Relaxed structures from a DFT study of Mn on Rh's site at the 1/2⟨110⟩ 60° dislocation in Rh (Fm-3m)

They can include metastable forms and reference structures, such as a clean host or a free molecule. Learned potentials proposed many of the starting structures, and made any amorphous part.

The defect in the dipole's cell (MnRh629, net moment 1.9 μB), relaxed in PBEsol with the first 420 atoms held:
630
Lattice="40.6923 0 -0.6684 1.2043 26.2167 0.6924 0 0 8.0214" pbc="T T T"
Rh 19.523 1.009 -0.283
Rh 24.29 0.858 -0.246
Rh 25.884 3.016 -0.175
Rh 21.156 3.115 -0.21
Rh 22.783 5.244 -0.15
Rh 38.204 7.618 -0.202
Rh 30.61 3.037 -0.112
Rh 35.337 3.162 -0.056
Rh 27.461 5.187 -0.125
Rh 32.133 5.243 -0.098
Rh 36.815 5.379 -0.078
Rh 24.398 7.395 -0.107
Rh 29.011 7.377 -0.102
Rh 19.806 7.525 -0.113
Rh 33.62 7.463 -0.122
Rh 25.966 9.565 -0.075
Rh 21.406 9.667 -0.066
Rh 40.088 3.338 0.003
Rh 22.964 11.813 -0.026
Rh 23.121 18.385 0.141
Rh 2.021 7.829 0.24
Rh 22.22 22.829 0.285
Rh 23.88 24.935 0.37
Rh 0.868 5.543 0.703
Rh 2.701 1.299 0.774
Rh 7.524 1.367 0.937
Rh 4.237 3.482 0.891
Rh 17.13 1.117 1.041
Rh 12.33 1.321 1.006
Rh 9.119 3.534 1.036
Rh 40.47 7.722 1.049
Rh 21.91 0.917 1.071
Rh 23.523 3.05 1.142
Rh 18.78 3.206 1.115
Rh 13.991 3.427 1.091
Rh 5.761 5.64 1.101
Rh 28.246 3.013 1.191
Rh 25.124 5.201 1.198
Rh 29.797 5.202 1.227
Rh 20.435 5.313 1.179
Rh 34.471 5.305 1.249
Rh 15.682 5.508 1.171
Rh 10.679 5.668 1.161
Rh 22.096 7.448 1.227
Rh 26.704 7.371 1.234
Rh 31.317 7.41 1.23
Rh 35.918 7.533 1.186
Rh 17.535 7.624 1.223
Rh 13.092 7.872 1.235
Rh 32.972 3.09 1.255
Rh 37.709 3.246 1.306
Rh 39.172 5.462 1.281
Rh 8.712 7.89 1.279
Rh 23.683 9.601 1.267
Rh 19.139 9.757 1.275
Rh 14.644 9.988 1.295
Rh 10.167 10.113 1.344
Rh 25.233 11.763 1.299
Rh 20.701 11.896 1.32
Rh 16.198 12.118 1.341
Rh 4.257 7.856 1.431
Rh 5.706 10.07 1.444
Rh 7.198 12.293 1.428
Rh 11.697 12.292 1.371
Rh 22.263 14.033 1.359
Rh 17.765 14.255 1.383
Rh 13.247 14.443 1.402
Rh 8.709 14.504 1.432
Rh 19.325 16.389 1.43
Rh 14.805 16.59 1.442
Rh 2.382 25.305 1.436
Rh 2.685 12.212 1.54
Rh 4.172 14.444 1.496
Rh 5.676 16.668 1.478
Rh 10.244 16.691 1.451
Rh 20.916 18.511 1.486
Rh 16.405 18.732 1.489
Rh 7.199 18.879 1.478
Rh 11.812 18.861 1.483
Rh 22.987 20.644 1.546
Rh 18.137 20.854 1.539
Rh 4.077 21.012 1.474
Rh 13.427 21.012 1.526
Rh 8.749 21.069 1.501
Rh 5.6 23.218 1.488
Rh 7.151 25.407 1.544
Rh 1.209 9.975 1.613
Rh 19.818 22.943 1.608
Rh 15.054 23.141 1.586
Rh 10.326 23.24 1.551
Rh 11.919 25.398 1.622
Rh 21.478 25.03 1.687
Rh 16.687 25.248 1.658
Rh 0.304 1.219 2.051
Rh 1.797 3.434 2.077
Rh 5.11 1.342 2.204
Rh 9.931 1.367 2.315
Rh 6.673 3.512 2.323
Rh 3.327 5.594 2.303
Rh 24.29 0.858 2.428
Rh 19.523 1.009 2.391
Rh 14.732 1.227 2.363
Rh 16.392 3.313 2.441
Rh 11.568 3.517 2.406
Rh 25.884 3.016 2.499
Rh 21.156 3.115 2.464
Rh 22.783 5.244 2.524
Rh 27.461 5.187 2.549
Rh 18.073 5.403 2.511
Rh 13.223 5.612 2.504
Rh 8.193 5.663 2.482
Rh 38.204 7.618 2.472
Rh 30.61 3.037 2.562
Rh 35.337 3.162 2.617
Rh 32.133 5.243 2.576
Rh 36.815 5.379 2.596
Rh 24.398 7.395 2.567
Rh 29.011 7.377 2.572
Rh 19.806 7.525 2.561
Rh 33.62 7.463 2.552
Rh 15.296 7.746 2.563
Rh 10.905 7.923 2.589
Rh 25.966 9.565 2.599
Rh 21.406 9.667 2.608
Rh 16.886 9.868 2.619
Rh 22.964 11.813 2.648
Rh 40.088 3.338 2.677
Rh 6.492 7.859 2.666
Rh 7.936 10.096 2.723
Rh 12.404 10.082 2.652
Rh 18.446 12.002 2.666
Rh 13.949 12.223 2.691
Rh 9.446 12.31 2.731
Rh 20.013 14.139 2.709
Rh 15.511 14.36 2.73
Rh 4.946 12.263 2.812
Rh 6.442 14.485 2.795
Rh 10.978 14.492 2.751
Rh 21.568 16.268 2.755
Rh 17.072 16.499 2.775
Rh 7.96 16.694 2.798
Rh 12.528 16.655 2.783
Rh 23.121 18.385 2.815
Rh 18.676 18.633 2.826
Rh 4.893 18.845 2.82
Rh 14.114 18.809 2.823
Rh 9.506 18.885 2.816
Rh 6.413 21.054 2.822
Rh 3.238 23.165 2.794
Rh 4.764 25.371 2.82
Rh 2.021 7.829 2.913
Rh 3.464 10.04 2.855
Rh 20.527 20.749 2.879
Rh 15.775 20.943 2.871
Rh 11.086 21.055 2.852
Rh 17.43 23.051 2.935
Rh 7.963 23.243 2.859
Rh 12.687 23.206 2.908
Rh 9.538 25.418 2.928
Rh 22.22 22.829 2.959
Rh 23.88 24.935 3.044
Rh 19.08 25.14 3.009
Rh 14.3 25.339 2.979
Rh 2.701 1.299 3.447
Rh 0.868 5.543 3.376
Rh 7.524 1.367 3.611
Rh 4.237 3.482 3.565
Rh 21.91 0.917 3.744
Rh 17.13 1.117 3.714
Rh 12.33 1.321 3.679
Rh 9.119 3.534 3.71
Rh 40.47 7.722 3.722
Rh 23.523 3.05 3.816
Rh 18.78 3.206 3.788
Rh 13.991 3.427 3.765
Rh 15.682 5.508 3.845
Rh 5.761 5.64 3.775
Rh 10.679 5.668 3.835
Rh 28.247 3.013 3.864
Rh 32.972 3.09 3.929
Rh 25.124 5.201 3.871
Rh 29.797 5.202 3.901
Rh 20.435 5.313 3.852
Rh 34.471 5.305 3.923
Rh 22.096 7.448 3.901
Rh 26.704 7.371 3.908
Rh 31.317 7.41 3.904
Rh 35.918 7.533 3.86
Rh 17.535 7.624 3.897
Rh 13.092 7.872 3.909
Rh 23.683 9.601 3.941
Rh 19.139 9.757 3.949
Rh 37.709 3.246 3.98
Rh 39.172 5.462 3.955
Rh 8.712 7.89 3.953
Rh 14.644 9.988 3.969
Rh 10.167 10.113 4.018
Rh 25.233 11.763 3.972
Rh 20.7 11.896 3.994
Rh 16.198 12.118 4.015
Rh 11.697 12.292 4.044
Rh 22.263 14.033 4.033
Rh 4.257 7.856 4.105
Rh 5.706 10.07 4.117
Rh 7.198 12.293 4.102
Rh 17.765 14.255 4.057
Rh 13.247 14.443 4.076
Rh 8.709 14.504 4.106
Rh 19.325 16.389 4.104
Rh 14.805 16.59 4.116
Rh 10.244 16.691 4.125
Rh 4.077 21.012 4.148
Rh 2.382 25.305 4.11
Rh 2.685 12.212 4.213
Rh 4.172 14.444 4.17
Rh 5.676 16.668 4.152
Rh 20.916 18.511 4.16
Rh 16.405 18.732 4.162
Rh 7.199 18.879 4.152
Rh 11.812 18.861 4.156
Rh 22.987 20.644 4.22
Rh 18.137 20.854 4.213
Rh 13.427 21.012 4.2
Rh 8.749 21.069 4.175
Rh 5.6 23.218 4.161
Rh 10.326 23.24 4.225
Rh 7.151 25.407 4.217
Rh 1.209 9.975 4.286
Rh 19.818 22.943 4.282
Rh 15.054 23.141 4.26
Rh 16.687 25.248 4.332
Rh 11.919 25.398 4.295
Rh 21.478 25.03 4.36
Rh 0.304 1.219 4.725
Rh 1.797 3.434 4.751
Rh 5.11 1.342 4.877
Rh 14.732 1.227 5.036
Rh 9.931 1.367 4.989
Rh 6.672 3.512 4.996
Rh 3.327 5.594 4.977
Rh 24.29 0.858 5.102
Rh 19.523 1.009 5.065
Rh 21.156 3.115 5.138
Rh 16.392 3.313 5.115
Rh 11.568 3.517 5.079
Rh 38.204 7.618 5.146
Rh 25.884 3.016 5.173
Rh 30.61 3.037 5.236
Rh 22.783 5.244 5.198
Rh 27.461 5.187 5.223
Rh 32.133 5.243 5.25
Rh 18.073 5.403 5.184
Rh 13.223 5.612 5.177
Rh 8.193 5.663 5.156
Rh 24.398 7.395 5.241
Rh 29.011 7.377 5.246
Rh 19.806 7.525 5.234
Rh 33.62 7.463 5.226
Rh 15.296 7.746 5.237
Rh 35.337 3.162 5.291
Rh 40.088 3.338 5.35
Rh 36.815 5.379 5.27
Rh 6.492 7.859 5.34
Rh 10.905 7.923 5.263
Rh 25.966 9.565 5.272
Rh 21.406 9.667 5.282
Rh 16.886 9.868 5.293
Rh 12.404 10.082 5.325
Rh 22.964 11.813 5.321
Rh 18.446 12.002 5.34
Rh 7.936 10.096 5.397
Rh 13.949 12.223 5.365
Rh 9.446 12.31 5.404
Rh 20.013 14.139 5.382
Rh 15.511 14.36 5.403
Rh 10.978 14.492 5.425
Rh 21.568 16.268 5.429
Rh 17.072 16.499 5.448
Rh 3.464 10.04 5.529
Rh 4.946 12.263 5.486
Rh 6.442 14.485 5.469
Rh 7.96 16.694 5.472
Rh 12.528 16.655 5.456
Rh 23.121 18.385 5.488
Rh 18.676 18.633 5.5
Rh 4.893 18.845 5.494
Rh 14.114 18.809 5.497
Rh 9.506 18.885 5.49
Rh 15.775 20.943 5.544
Rh 6.413 21.054 5.496
Rh 11.086 21.055 5.526
Rh 3.238 23.165 5.468
Rh 7.963 23.243 5.533
Rh 4.764 25.371 5.494
Rh 2.021 7.829 5.587
Rh 20.527 20.749 5.552
Rh 22.22 22.829 5.633
Rh 17.43 23.051 5.608
Rh 12.687 23.206 5.582
Rh 9.538 25.418 5.602
Rh 23.88 24.935 5.718
Rh 19.08 25.14 5.682
Rh 14.3 25.339 5.653
Rh 0.868 5.543 6.05
Rh 2.701 1.299 6.121
Rh 4.237 3.482 6.239
Rh 7.524 1.367 6.284
Rh 21.91 0.917 6.418
Rh 17.13 1.117 6.388
Rh 12.33 1.321 6.353
Rh 13.991 3.427 6.438
Rh 9.119 3.534 6.383
Rh 5.761 5.64 6.449
Rh 40.47 7.722 6.396
Rh 23.523 3.05 6.489
Rh 28.247 3.013 6.538
Rh 18.78 3.206 6.462
Rh 25.124 5.201 6.545
Rh 20.435 5.313 6.526
Rh 15.682 5.508 6.518
Rh 10.679 5.668 6.509
Rh 35.918 7.533 6.533
Rh 32.972 3.09 6.603
Rh 29.797 5.202 6.575
Rh 34.471 5.305 6.596
Rh 39.172 5.462 6.629
Rh 22.096 7.448 6.574
Rh 26.704 7.371 6.581
Rh 31.317 7.41 6.577
Rh 17.535 7.624 6.571
Rh 8.712 7.89 6.627
Rh 13.092 7.872 6.583
Rh 23.683 9.601 6.614
Rh 19.139 9.757 6.622
Rh 14.644 9.988 6.643
Rh 25.233 11.763 6.646
Rh 37.709 3.246 6.654
Rh 10.167 10.113 6.691
Rh 20.701 11.896 6.667
Rh 16.198 12.118 6.689
Rh 11.697 12.292 6.718
Rh 22.263 14.033 6.706
Rh 17.765 14.255 6.731
Rh 4.257 7.856 6.778
Rh 5.706 10.071 6.791
Rh 7.198 12.293 6.775
Rh 4.172 14.444 6.843
Rh 13.247 14.443 6.75
Rh 8.709 14.504 6.78
Rh 19.325 16.389 6.778
Rh 14.805 16.59 6.79
Rh 5.676 16.668 6.826
Rh 10.244 16.691 6.799
Rh 20.916 18.511 6.834
Rh 16.405 18.732 6.836
Rh 7.199 18.879 6.826
Rh 11.812 18.861 6.83
Rh 4.077 21.012 6.821
Rh 8.749 21.069 6.848
Rh 5.6 23.218 6.835
Rh 2.382 25.305 6.784
Rh 2.685 12.212 6.887
Rh 22.987 20.644 6.893
Rh 18.137 20.854 6.886
Rh 13.427 21.012 6.874
Rh 15.054 23.141 6.934
Rh 10.326 23.24 6.898
Rh 7.151 25.407 6.891
Rh 1.209 9.975 6.96
Rh 19.818 22.943 6.956
Rh 21.478 25.03 7.035
Rh 16.687 25.248 7.006
Rh 11.919 25.398 6.969
Rh 0.304 1.219 7.398
Rh 1.797 3.434 7.424
Rh 5.11 1.342 7.551
Rh 14.732 1.227 7.71
Rh 9.931 1.367 7.662
Rh 6.672 3.512 7.67
Rh 3.327 5.594 7.651
Rh 16.392 3.313 7.788
Rh 11.568 3.517 7.753
Rh 8.193 5.663 7.829
Rh 18.073 5.403 7.858
Rh 13.223 5.612 7.851
Rh 15.296 7.746 7.911
Rh 10.905 7.924 7.936
Rh 6.492 7.859 8.014
Rh 16.886 9.868 7.967
Rh 12.404 10.082 7.999
Rh 18.446 12.002 8.014
Rh 13.949 12.223 8.038
Rh 7.936 10.096 8.07
Rh 9.446 12.31 8.078
Rh 20.013 14.139 8.057
Rh 15.511 14.36 8.078
Rh 6.442 14.485 8.143
Rh 10.978 14.492 8.1
Rh 21.568 16.268 8.102
Rh 17.072 16.499 8.123
Rh 7.96 16.694 8.146
Rh 12.528 16.655 8.131
Rh 3.238 23.165 8.142
Rh 3.464 10.04 8.202
Rh 4.946 12.263 8.16
Rh 18.676 18.633 8.174
Rh 4.893 18.845 8.168
Rh 14.114 18.809 8.171
Rh 9.506 18.885 8.164
Rh 20.527 20.749 8.227
Rh 15.775 20.943 8.219
Rh 6.413 21.054 8.171
Rh 11.086 21.055 8.2
Rh 7.963 23.243 8.207
Rh 4.764 25.371 8.168
Rh 17.43 23.051 8.283
Rh 12.687 23.206 8.256
Rh 14.3 25.339 8.327
Rh 9.538 25.418 8.276
Rh 19.08 25.14 8.357
Rh 39.639 9.878 -0.3
Rh 29.058 0.849 -0.171
Rh 35.098 9.7 -0.17
Rh 36.579 11.948 -0.232
Rh 33.527 14.049 -0.157
Rh 33.828 0.947 -0.062
Rh 30.535 9.588 -0.101
Rh 27.503 11.753 -0.055
Rh 32.04 11.813 -0.117
Rh 30.515 16.194 -0.056
Rh 38.597 1.121 0.006
Rh 24.515 13.964 0.007
Rh 29.017 13.966 -0.048
Rh 26.047 16.142 0.036
Rh 31.995 18.419 -0.011
Rh 27.503 18.365 0.102
Rh 25.53 20.588 0.216
Rh 30.447 20.615 0.271
Rh 27.09 22.721 0.34
Rh 28.685 24.889 0.437
Rh 31.973 22.771 0.477
Rh 33.509 24.95 0.599
Rh 35.324 20.667 0.672
Rh 36.811 22.912 0.702
Rh 38.296 25.125 0.699
Rh 40.084 20.875 0.783
Rh 41.564 23.092 0.763
Rh 40.324 14.306 0.941
Rh 38.697 18.637 0.906
Rh 38.845 12.044 1.031
Rh 37.264 16.377 1.006
Rh 26.672 0.838 1.12
Rh 37.373 9.78 1.11
Rh 35.793 14.12 1.097
Mn 34.192 18.423 1.139
Rh 31.446 0.883 1.227
Rh 32.818 9.635 1.208
Rh 34.31 11.874 1.169
Rh 31.266 13.992 1.243
Rh 32.761 16.24 1.208
Rh 36.209 1.031 1.31
Rh 28.252 9.563 1.252
Rh 29.771 11.774 1.257
Rh 26.767 13.946 1.322
Rh 28.28 16.162 1.332
Rh 23.809 16.174 1.4
Rh 29.726 18.398 1.392
Rh 1.111 16.556 1.546
Rh 25.309 18.332 1.464
Rh 2.59 18.792 1.496
Rh 28.017 20.592 1.57
Rh 24.641 22.738 1.644
Rh 32.876 20.626 1.717
Rh 29.537 22.744 1.724
Rh 26.279 24.888 1.734
Rh 31.1 24.913 1.84
Rh 34.406 22.803 1.965
Rh 35.901 25.029 1.997
Rh 37.725 20.789 2.097
Rh 39.192 23.006 2.073
Rh 40.69 25.221 2.069
Rh 40.984 18.722 2.193
Rh 41.111 12.137 2.287
Rh 39.528 16.476 2.27
Rh 36.393 18.535 2.289
Rh 39.64 9.877 2.374
Rh 36.579 11.948 2.441
Rh 38.057 14.213 2.352
Rh 35.004 16.281 2.434
Rh 29.058 0.849 2.503
Rh 35.098 9.699 2.503
Rh 33.528 14.048 2.514
Rh 33.827 0.948 2.612
Rh 30.534 9.587 2.573
Rh 27.502 11.752 2.619
Rh 32.039 11.811 2.557
Rh 29.015 13.964 2.626
Rh 30.51 16.186 2.613
Rh 31.953 18.397 2.646
Rh 38.599 1.123 2.68
Rh 24.515 13.964 2.68
Rh 26.047 16.142 2.709
Rh 3.393 16.621 2.843
Rh 27.502 18.365 2.776
Rh 1.738 20.95 2.8
Rh 1.901 14.385 2.884
Rh 25.529 20.588 2.89
Rh 30.445 20.612 2.944
Rh 27.09 22.721 3.013
Rh 31.966 22.773 3.15
Rh 28.685 24.889 3.11
Rh 35.342 20.705 3.346
Rh 33.509 24.95 3.272
Rh 36.811 22.913 3.375
Rh 41.565 23.092 3.437
Rh 38.3 25.129 3.373
Rh 40.084 20.876 3.455
Rh 40.325 14.306 3.614
Rh 38.692 18.638 3.573
Rh 38.846 12.042 3.704
Rh 37.259 16.382 3.678
Rh 26.672 0.838 3.794
Rh 37.373 9.783 3.785
Rh 34.308 11.87 3.843
Rh 35.793 14.111 3.776
Rh 34.192 18.419 3.783
Rh 31.447 0.882 3.901
Rh 28.251 9.562 3.926
Rh 32.818 9.634 3.882
Rh 29.769 11.771 3.931
Rh 31.269 13.993 3.915
Rh 32.751 16.217 3.878
Rh 36.21 1.031 3.984
Rh 26.767 13.946 3.996
Rh 28.278 16.16 4.007
Rh 23.81 16.174 4.074
Rh 25.311 18.332 4.139
Rh 29.718 18.401 4.073
Rh 1.112 16.556 4.22
Rh 2.589 18.792 4.171
Rh 28.009 20.593 4.244
Rh 24.641 22.739 4.318
Rh 32.873 20.656 4.398
Rh 29.532 22.743 4.398
Rh 26.279 24.888 4.408
Rh 31.098 24.911 4.513
Rh 34.409 22.813 4.641
Rh 39.193 23.007 4.747
Rh 35.903 25.032 4.67
Rh 40.69 25.221 4.743
Rh 37.728 20.79 4.771
Rh 39.53 16.473 4.941
Rh 40.978 18.722 4.865
Rh 39.64 9.877 5.048
Rh 41.111 12.137 4.961
Rh 38.06 14.212 5.024
Rh 36.428 18.532 4.995
Rh 36.578 11.953 5.115
Rh 35.002 16.286 5.116
Rh 29.059 0.846 5.177
Rh 30.535 9.587 5.246
Rh 35.098 9.699 5.177
Rh 32.039 11.812 5.231
Rh 33.528 14.046 5.191
Rh 33.828 0.948 5.286
Rh 27.503 11.752 5.293
Rh 29.017 13.965 5.3
Rh 30.512 16.19 5.289
Rh 31.963 18.407 5.311
Rh 38.599 1.123 5.353
Rh 24.515 13.965 5.354
Rh 26.048 16.143 5.384
Rh 3.393 16.62 5.516
Rh 27.508 18.365 5.453
Rh 1.737 20.95 5.474
Rh 1.901 14.384 5.557
Rh 25.527 20.588 5.564
Rh 30.444 20.613 5.618
Rh 27.089 22.721 5.688
Rh 31.967 22.772 5.821
Rh 28.684 24.888 5.784
Rh 33.507 24.952 5.947
Rh 35.344 20.706 6.016
Rh 38.3 25.129 6.047
Rh 40.087 20.877 6.131
Rh 36.813 22.914 6.051
Rh 41.565 23.092 6.111
Rh 38.701 18.637 6.246
Rh 40.325 14.306 6.289
Rh 37.263 16.375 6.349
Rh 38.846 12.043 6.378
Rh 35.794 14.115 6.442
Rh 26.673 0.838 6.467
Rh 37.373 9.782 6.457
Rh 34.309 11.871 6.518
Rh 34.191 18.428 6.518
Rh 31.447 0.883 6.575
Rh 28.251 9.562 6.6
Rh 32.817 9.634 6.556
Rh 29.77 11.772 6.604
Rh 31.269 13.997 6.592
Rh 32.753 16.224 6.555
Rh 36.21 1.032 6.658
Rh 26.767 13.946 6.67
Rh 23.809 16.174 6.747
Rh 28.28 16.161 6.681
Rh 29.728 18.4 6.745
Rh 25.309 18.332 6.811
Rh 2.587 18.792 6.842
Rh 1.112 16.555 6.894
Rh 28.015 20.593 6.918
Rh 24.641 22.739 6.992
Rh 32.881 20.663 7.072
Rh 29.536 22.744 7.072
Rh 26.279 24.888 7.082
Rh 31.099 24.912 7.188
Rh 34.413 22.813 7.319
Rh 35.902 25.031 7.344
Rh 37.725 20.788 7.446
Rh 39.193 23.007 7.421
Rh 40.691 25.221 7.417
Rh 40.985 18.722 7.541
Rh 41.111 12.137 7.635
Rh 39.528 16.475 7.616
Rh 38.058 14.212 7.698
Rh 36.442 18.521 7.668
Rh 35.001 16.298 7.804
Rh 1.739 20.951 8.148
Rh 1.901 14.384 8.231
Rh 3.392 16.621 8.19
